Relaxed structures from a DFT study of a stack of SiO2 on Si(110) (model 2)

They can include metastable forms and reference structures, such as a clean host or a free molecule. Learned potentials proposed many of the starting structures, and made any amorphous part.

A periodic cell (H4O73Si153), relaxed in r2SCAN:
230
Lattice="10.8886 0 0 0 11.5491 0 0.126 0.4346 30.8014" pbc="T T T"
Si 4.131 6.377 0.427
O 0.708 4.456 0.506
O 9.389 5.936 0.464
O 9.515 10.409 0.486
O 5.761 0.244 0.836
O 5.58 7.043 0.756
H 0.553 7.709 0.81
O 7.447 8.912 1.136
Si 2.697 2.071 1.645
Si 1.324 0.112 1.676
Si 8.154 2.265 1.719
Si 8.426 10.107 1.68
Si 6.772 4.102 1.759
Si 8.349 5.875 1.762
Si 6.755 7.567 1.759
Si 1.482 4.081 1.899
Si 2.616 9.706 1.901
Si 6.928 0.319 1.989
Si 1.308 7.799 2.095
Si 2.776 5.982 2.225
Si 4.099 2.09 3.624
Si 0.026 0.17 3.665
Si 9.559 2.116 3.655
Si 5.467 4.031 3.735
Si 4.157 9.786 3.704
Si 9.543 9.789 3.746
Si 5.502 0.19 3.834
Si 0.064 4.005 3.782
Si 9.536 5.881 3.79
Si 5.559 7.879 3.799
Si 10.817 7.83 3.912
Si 4.196 5.977 4.012
Si 1.4 0.175 5.604
Si 2.779 2.088 5.612
Si 8.218 2.095 5.629
Si 2.777 9.796 5.64
Si 1.419 4.005 5.709
Si 6.819 3.985 5.674
Si 8.166 5.912 5.691
Si 1.4 7.873 5.739
Si 6.874 7.886 5.722
Si 8.199 9.826 5.684
Si 6.833 0.19 5.752
Si 2.753 5.944 5.828
Si 0.059 0.176 7.561
Si 4.105 2.087 7.587
Si 9.573 2.091 7.569
Si 0.046 4.012 7.624
Si 5.472 4.002 7.618
Si 9.566 5.934 7.595
Si 0.031 7.874 7.636
Si 5.483 7.875 7.625
Si 4.114 9.798 7.597
Si 9.575 9.81 7.6
Si 5.474 0.175 7.656
Si 4.131 5.941 7.708
Si 1.396 0.173 9.506
Si 2.755 2.097 9.531
Si 8.213 2.093 9.506
Si 6.845 4.009 9.541
Si 8.207 5.935 9.521
Si 1.396 7.867 9.548
Si 6.853 7.87 9.537
Si 2.755 9.796 9.527
Si 8.211 9.8 9.53
Si 6.847 0.171 9.56
Si 1.395 4.019 9.564
Si 2.758 5.942 9.608
Si 10.92 0.175 11.43
Si 9.564 2.104 11.436
Si 5.481 0.174 11.474
Si 4.124 2.097 11.465
Si 0.047 4.017 11.5
Si 5.491 4.018 11.486
Si 4.127 5.935 11.518
Si 9.56 5.938 11.452
Si 5.48 7.867 11.453
Si 10.924 7.863 11.455
Si 4.123 9.795 11.455
Si 9.565 9.792 11.46
Si 1.41 11.719 13.337
Si 6.85 0.193 13.385
Si 2.791 2.078 13.416
Si 8.199 2.12 13.354
Si 1.415 3.998 13.444
Si 6.825 4.034 13.441
Si 8.196 5.954 13.372
Si 1.42 7.843 13.35
Si 6.813 7.875 13.383
Si 2.756 9.791 13.377
Si 8.178 9.8 13.373
Si 2.778 5.92 13.451
Si 10.95 7.877 15.241
Si 10.927 11.72 15.235
Si 9.551 2.097 15.266
Si 9.582 5.922 15.269
Si 5.42 7.887 15.291
Si 9.582 9.778 15.256
Si 4.108 9.861 15.311
Si 5.542 11.695 15.334
Si 4.139 2.079 15.377
Si 5.474 4.012 15.413
Si 10.935 4.003 15.375
Si 4.075 5.937 15.432
Si 8.155 5.835 17.131
Si 6.839 7.784 17.145
Si 1.472 8.079 17.104
Si 1.307 0.335 17.206
Si 8.19 1.984 17.184
Si 6.962 11.559 17.237
Si 2.74 2.182 17.298
Si 8.379 9.587 17.265
Si 2.818 9.981 17.29
Si 6.773 3.915 17.407
Si 1.309 4.075 17.403
Si 2.642 6.036 17.352
O 0.113 0.585 18.344
O 9.513 9.292 18.468
Si 9.832 1.641 18.823
Si 10.908 8.479 18.842
Si 9.414 5.8 19.08
Si 5.505 7.77 19.072
Si 5.605 11.804 19.128
O 10.614 6.929 19.231
Si 4.324 9.814 19.175
Si 4.008 1.972 19.286
Si 10.674 3.778 19.272
Si 3.956 5.994 19.305
Si 5.304 4.033 19.393
O 0.861 9.216 20.034
O 9.207 0.973 20.191
O 6.627 7.589 20.266
O 6.588 0.62 20.413
H 3.523 9.778 20.425
Si 7.976 6.76 20.645
O 7.797 3.005 20.941
O 1.531 11.649 20.882
Si 7.879 1.387 21.019
Si 2.653 1.264 21.177
O 8.969 7.915 21.212
Si 6.713 4.147 21.338
Si 0.987 10.185 21.336
Si 0.705 3.74 21.433
O 1.415 5.194 21.444
Si 2.854 5.923 21.438
O 1.819 2.574 21.628
O 7.473 5.564 21.635
O 10.374 10.135 21.958
O 2.573 7.308 22.201
Si 9.119 9.148 22.239
O 3.83 5.002 22.343
O 7.748 10.009 22.276
O 3.62 0.767 22.384
O 2.056 9.745 22.484
O 7.929 1.031 22.584
O 10.594 3.633 22.74
O 6.031 3.801 22.788
Si 2.813 8.531 23.22
Si 7.372 11.231 23.279
O 4.443 8.6 23.434
Si 4.935 4.768 23.494
O 5.783 11.271 23.529
O 9.315 8.423 23.65
Si 4.421 0.574 23.785
O 5.56 6.197 23.912
H 4.788 1.863 24.345
Si 10.96 3.422 24.311
O 1.688 3.541 24.412
Si 5.352 7.705 24.461
O 8.212 11.088 24.64
O 6.816 8.346 24.681
O 2.201 8.353 24.727
O 4.259 4.045 24.779
O 10.557 1.948 24.86
Si 8.408 8.045 24.918
O 3.484 11.336 24.884
O 2.522 5.896 25.173
O 8.634 6.486 25.196
Si 2.757 4.318 25.329
O 10.271 4.492 25.32
Si 2.836 7.331 25.829
O 4.456 7.605 25.845
O 9.032 8.996 26.074
Si 8.679 10.571 26.093
Si 9.665 5.725 26.168
Si 10.248 1.562 26.41
Si 3.339 11.444 26.5
O 10.858 6.707 26.621
O 9.922 11.517 26.556
O 8.917 2.366 26.826
O 3.151 1.436 26.935
O 2.504 3.917 26.872
O 2.02 10.638 27.016
O 6.439 1.466 27.069
O 7.397 10.589 27.052
O 6.79 3.943 27.2
O 4.748 10.943 27.157
O 0.616 2.043 27.332
O 6.609 6.673 27.288
H 5.669 6.877 27.254
O 2.305 7.347 27.357
O 8.855 5.4 27.536
Si 2.152 2.511 27.6
Si 7.514 2.551 27.594
Si 6.208 11.503 27.579
Si 7.267 5.336 27.877
Si 0.755 7.283 27.905
O 0.431 8.833 28.233
Si 1.329 10.166 28.42
O 7.895 2.478 29.187
O 2.489 2.732 29.174
O 0.389 6.368 29.199
O 0.392 11.214 29.211
O 6.452 11.565 29.165
O 2.581 9.992 29.39
O 6.954 5.15 29.465
O 9.754 4.206 29.82
O 4.006 0.801 29.919
O 5.124 3.122 29.947
O 10.236 1.687 30.212
Si 3.689 2.372 30.229
Si 9.076 2.801 30.272
O 4.504 5.497 30.332
O 3.451 7.861 30.308
Si 5.351 11.532 30.311
Si 5.807 4.528 30.44
Si 10.56 5.493 30.372
O 4.985 9.977 30.465
Si 3.463 9.454 30.597
Si 10.812 11.795 30.651

A periodic cell (H4O73Si153), relaxed in HSE06:
230
Lattice="10.8886 0 0 0 11.5491 0 0.126 0.4346 30.8014" pbc="T T T"
O 0.72 4.474 0.53
O 9.395 5.932 0.485
Si 4.145 6.389 0.457
O 9.527 10.402 0.514
O 5.795 0.256 0.84
O 5.594 7.043 0.789
H 0.565 7.712 0.843
O 7.462 8.91 1.18
Si 1.325 0.112 1.698
Si 2.692 2.073 1.658
Si 8.16 2.27 1.742
Si 8.44 10.107 1.708
Si 6.779 4.106 1.779
Si 8.357 5.873 1.782
Si 6.767 7.566 1.79
Si 1.488 4.089 1.92
Si 2.617 9.71 1.937
Si 6.943 0.322 2.008
Si 1.318 7.8 2.127
Si 2.786 5.987 2.25
Si 4.101 2.092 3.632
Si 0.031 0.176 3.684
Si 9.565 2.123 3.672
Si 5.471 4.031 3.75
Si 4.163 9.788 3.728
Si 5.505 0.193 3.843
Si 0.07 4.009 3.8
Si 9.543 5.883 3.809
Si 5.563 7.88 3.82
Si 9.555 9.794 3.769
Si 10.821 7.832 3.936
Si 4.204 5.978 4.035
Si 1.406 0.18 5.616
Si 2.785 2.091 5.62
Si 8.221 2.098 5.64
Si 1.425 4.007 5.721
Si 6.823 3.986 5.685
Si 8.167 5.913 5.702
Si 6.88 7.889 5.737
Si 2.78 9.8 5.654
Si 8.201 9.831 5.696
Si 6.836 0.195 5.759
Si 2.756 5.947 5.843
Si 1.406 7.875 5.754
Si 0.061 0.179 7.566
Si 4.108 2.09 7.592
Si 9.576 2.094 7.575
Si 0.048 4.014 7.63
Si 5.473 4.005 7.624
Si 9.57 5.935 7.6
Si 0.032 7.876 7.643
Si 5.484 7.877 7.633
Si 4.117 9.801 7.605
Si 9.578 9.813 7.606
Si 5.475 0.178 7.66
Si 4.135 5.943 7.717
Si 1.398 0.175 9.507
Si 2.755 2.099 9.531
Si 8.213 2.095 9.505
Si 6.847 4.011 9.542
Si 8.208 5.937 9.52
Si 6.855 7.872 9.538
Si 2.755 9.798 9.529
Si 8.211 9.802 9.53
Si 6.849 0.174 9.56
Si 1.397 4.021 9.566
Si 2.758 5.944 9.611
Si 1.398 7.87 9.55
Si 10.918 0.177 11.425
Si 9.565 2.107 11.431
Si 9.56 5.939 11.447
Si 5.479 7.868 11.447
Si 4.124 9.796 11.45
Si 5.48 0.176 11.467
Si 4.124 2.099 11.461
Si 0.046 4.019 11.496
Si 5.49 4.02 11.481
Si 4.128 5.936 11.515
Si 10.922 7.864 11.451
Si 9.565 9.794 11.455
Si 8.196 2.123 13.342
Si 1.42 7.844 13.341
Si 1.409 11.721 13.326
Si 6.849 0.195 13.373
Si 2.788 2.08 13.407
Si 1.414 3.999 13.435
Si 6.824 4.036 13.432
Si 2.776 5.921 13.442
Si 8.194 5.956 13.362
Si 6.812 7.875 13.373
Si 2.752 9.793 13.365
Si 8.175 9.801 13.36
Si 9.55 2.1 15.248
Si 10.947 7.877 15.226
Si 9.582 9.779 15.235
Si 10.922 11.723 15.218
Si 9.581 5.921 15.255
Si 5.414 7.889 15.275
Si 4.104 9.863 15.293
Si 5.537 11.698 15.314
Si 4.136 2.081 15.364
Si 5.468 4.013 15.397
Si 10.934 4.003 15.363
Si 4.072 5.938 15.42
Si 8.144 5.829 17.106
Si 6.838 7.781 17.119
Si 1.469 8.084 17.088
Si 1.302 0.345 17.184
Si 8.184 1.985 17.159
Si 8.376 9.587 17.238
Si 6.959 11.558 17.208
Si 2.738 2.186 17.284
Si 2.636 6.037 17.333
Si 2.812 9.988 17.265
Si 6.763 3.91 17.387
Si 1.304 4.077 17.39
O 0.114 0.61 18.32
O 9.51 9.299 18.436
Si 9.825 1.654 18.797
Si 10.898 8.484 18.818
Si 5.501 7.767 19.04
Si 9.4 5.805 19.054
Si 4.32 9.812 19.139
Si 5.602 11.8 19.096
O 10.594 6.935 19.193
Si 3.998 1.96 19.275
Si 10.663 3.789 19.255
Si 3.958 5.99 19.277
Si 5.293 4.021 19.369
O 0.845 9.213 20.016
O 9.201 0.984 20.162
O 6.617 7.587 20.235
O 6.589 0.606 20.375
H 3.522 9.778 20.389
Si 7.961 6.758 20.619
O 7.775 2.995 20.914
O 1.53 11.625 20.883
Si 7.87 1.38 20.989
Si 2.637 1.249 21.174
O 8.948 7.909 21.196
Si 6.699 4.14 21.312
Si 0.979 10.163 21.329
Si 0.698 3.739 21.418
O 1.436 5.175 21.402
Si 2.866 5.915 21.411
O 1.787 2.554 21.601
O 7.456 5.557 21.596
O 10.37 10.108 21.956
O 2.571 7.287 22.187
Si 9.107 9.133 22.229
O 3.85 5.005 22.312
O 7.745 10.002 22.271
O 3.595 0.773 22.393
O 2.049 9.712 22.47
O 7.918 1.021 22.551
O 10.598 3.662 22.734
O 6.032 3.801 22.769
Si 2.805 8.504 23.211
Si 7.358 11.231 23.257
O 4.431 8.575 23.431
Si 4.936 4.762 23.476
O 5.769 11.272 23.496
O 9.293 8.396 23.633
Si 4.411 0.569 23.782
O 5.554 6.185 23.917
H 4.788 1.855 24.343
Si 10.951 3.45 24.306
O 1.676 3.552 24.412
Si 5.342 7.691 24.461
O 8.181 11.102 24.628
O 4.25 4.028 24.746
O 2.195 8.327 24.718
O 6.802 8.336 24.681
O 10.539 1.98 24.854
Si 8.394 8.048 24.912
O 3.49 11.33 24.892
O 2.533 5.882 25.184
O 8.622 6.498 25.219
Si 2.762 4.306 25.322
O 10.264 4.519 25.315
Si 2.832 7.319 25.83
O 4.449 7.598 25.845
O 9.027 9.018 26.044
Si 8.675 10.59 26.072
Si 9.656 5.736 26.182
Si 10.25 1.577 26.401
Si 3.352 11.432 26.508
O 9.922 11.533 26.518
O 10.844 6.714 26.646
O 8.927 2.373 26.846
O 3.157 1.419 26.945
O 2.528 3.895 26.862
O 2.044 10.623 27.046
O 6.455 1.468 27.097
O 7.416 10.604 27.057
O 6.794 3.938 27.225
O 4.766 10.942 27.153
O 0.628 2.042 27.317
O 6.597 6.666 27.32
H 5.659 6.861 27.269
O 2.298 7.337 27.355
O 8.848 5.398 27.546
Si 2.163 2.5 27.598
Si 7.528 2.552 27.617
Si 6.22 11.502 27.589
Si 7.264 5.333 27.897
Si 0.757 7.28 27.922
O 0.451 8.829 28.261
Si 1.344 10.163 28.449
O 7.912 2.479 29.206
O 2.5 2.724 29.17
O 0.391 6.367 29.215
O 0.395 11.207 29.231
O 6.451 11.545 29.174
O 2.583 10.001 29.433
O 6.956 5.146 29.484
O 4.022 0.812 29.945
O 9.773 4.2 29.851
O 5.116 3.14 29.98
O 10.239 1.678 30.245
Si 3.689 2.378 30.242
Si 9.088 2.799 30.296
O 3.465 7.875 30.344
Si 5.363 11.539 30.331
O 4.515 5.514 30.36
Si 10.569 5.495 30.394
Si 5.809 4.538 30.463
O 4.987 9.993 30.511
Si 3.469 9.466 30.636
Si 10.816 11.786 30.672
